Relaxed point defects in Ag2CdGeS4 (Pna21)

Each is one defect in a periodic cell, named by the atoms that it adds and removes. Nearby atoms may have rearranged, and its site needn't be the most stable one. Unless it was free, the lattice is the bulk crystal's, which may come from another functional.

Ge in place of one Cd atom (Ag16Cd7Ge9S32, charge +2), relaxed in r2SCAN+rVV10:
64
Lattice="0 7.981 -6.6127 0 7.981 6.6127 13.7454 0 0" pbc="T T T"
Ag 4.711 7.958 -6.501
S 1.275 5.969 -4.418
S 8.04 5.995 -4.408
S 11.484 8.076 -4.056
S 7.765 9.886 -4.133
S 0.842 10.073 -4.149
S 4.583 8.135 -4.026
Ag 12.697 5.947 -3.365
Ge 5.69 9.948 -3.4
Ag 5.77 6.022 -3.275
Cd 2.102 8.073 -3.306
Ge 12.501 9.931 -3.339
Ag 2.19 3.945 -3.188
Ag 9.107 7.951 -3.195
Cd 9.075 11.865 -3.209
Ag 2.231 11.982 -3.233
S 5.612 10.042 -1.18
S 12.56 1.99 -1.11
S 12.458 9.919 -1.113
S 5.485 2.169 -1.005
S 6.027 14.071 -0.873
S 9.118 4.034 -0.768
S 13.005 5.83 -0.826
S 2.305 7.944 -0.755
S 2.272 12.157 -0.769
S 12.908 13.905 -0.821
S 2.476 4.215 -0.686
S 5.866 5.882 -0.684
S 9.031 7.732 -0.706
S 9.138 12.063 -0.683
Ag 7.88 1.916 -0.056
Ag 1.13 2.075 -0.083
Ag 1.017 10.068 -0.061
Ge 4.673 4.049 -0.027
Ge 8.131 5.834 0.048
Ge 1.29 6.141 0.027
Cd 11.568 7.818 -0.016
Ag 7.899 9.925 0.002
Cd 4.69 12.12 -0.01
Ge 8.101 13.927 -0.025
Ge 1.241 14.018 -0.033
Cd 11.589 15.897 0.018
Ag 11.524 3.964 0.089
Ag 4.701 8.039 0.095
Ag 11.586 11.968 0.091
S 8.086 5.924 2.247
S 1.272 6.023 2.225
S 4.607 3.866 2.275
S 11.475 8.08 2.529
S 0.834 10.059 2.475
S 4.564 11.917 2.536
S 11.476 3.813 2.577
S 4.599 8.213 2.625
S 7.705 9.899 2.568
S 11.486 11.797 2.577
Ag 5.745 5.998 3.214
Ge 5.607 10.101 3.234
Ag 12.68 5.948 3.262
Ge 12.497 9.929 3.274
Cd 9.058 11.929 3.275
Ag 9.099 7.949 3.399
Cd 2.136 8.108 3.37
S 9.129 7.805 5.889
S 2.305 7.879 5.886

Ge in place of one Cd atom (Ag16Cd7Ge9S32, charge +1, atomic moments summing to 0.7 μB), relaxed in r2SCAN+rVV10:
64
Lattice="0 7.981 -6.6127 0 7.981 6.6127 13.7454 0 0" pbc="T T T"
Ag 4.722 8.009 -6.494
S 1.262 5.998 -4.42
S 8.082 5.976 -4.41
S 0.833 10.061 -4.151
S 11.479 8.077 -4.062
S 7.732 9.885 -4.105
S 4.598 8.15 -4.01
Ag 12.695 5.943 -3.363
Ag 5.78 6.007 -3.341
Cd 2.136 8.084 -3.296
Ge 12.497 9.93 -3.345
Ge 5.662 9.979 -3.308
Ag 2.186 3.961 -3.23
Ag 9.095 7.954 -3.2
Cd 9.05 11.87 -3.25
Ag 2.196 11.968 -3.213
S 12.54 1.988 -1.112
S 5.518 2.133 -1.086
S 12.474 9.944 -1.119
S 5.639 9.981 -1.086
S 9.124 4.053 -0.755
S 12.939 5.87 -0.824
S 5.976 5.977 -0.8
S 2.275 7.914 -0.751
S 12.908 13.913 -0.83
S 6.025 14.068 -0.838
S 2.362 4.207 -0.748
S 9.103 7.763 -0.714
S 9.155 12.087 -0.719
S 2.268 12.171 -0.744
Ag 1.116 2.071 -0.083
Ag 1.033 10.061 -0.065
Ag 7.847 1.944 -0.03
Ge 4.69 4.084 0.022
Ge 8.123 5.886 0.002
Ge 1.258 6.081 -0.013
Cd 11.583 7.861 0.01
Ag 7.955 9.936 -0.016
Cd 4.703 12.085 -0.011
Ge 8.106 13.931 -0.024
Ge 1.241 14.034 -0.032
Cd 11.578 15.893 0.013
Ag 11.526 3.969 0.092
Ag 4.674 7.953 0.083
Ag 11.584 11.983 0.092
S 8.095 5.944 2.214
S 1.263 6.002 2.199
S 4.593 3.849 2.535
S 11.469 8.083 2.549
S 7.714 9.886 2.53
S 0.835 10.042 2.471
S 4.576 11.876 2.526
S 11.47 3.81 2.574
S 4.6 8.172 2.592
S 11.479 11.79 2.575
Ag 12.684 5.943 3.247
Ag 5.771 6.003 3.24
Ge 5.617 10.048 3.239
Cd 2.15 8.081 3.346
Ge 12.501 9.928 3.275
Cd 9.047 11.899 3.304
Ag 9.082 7.945 3.414
S 9.12 7.823 5.902
S 2.307 7.887 5.874
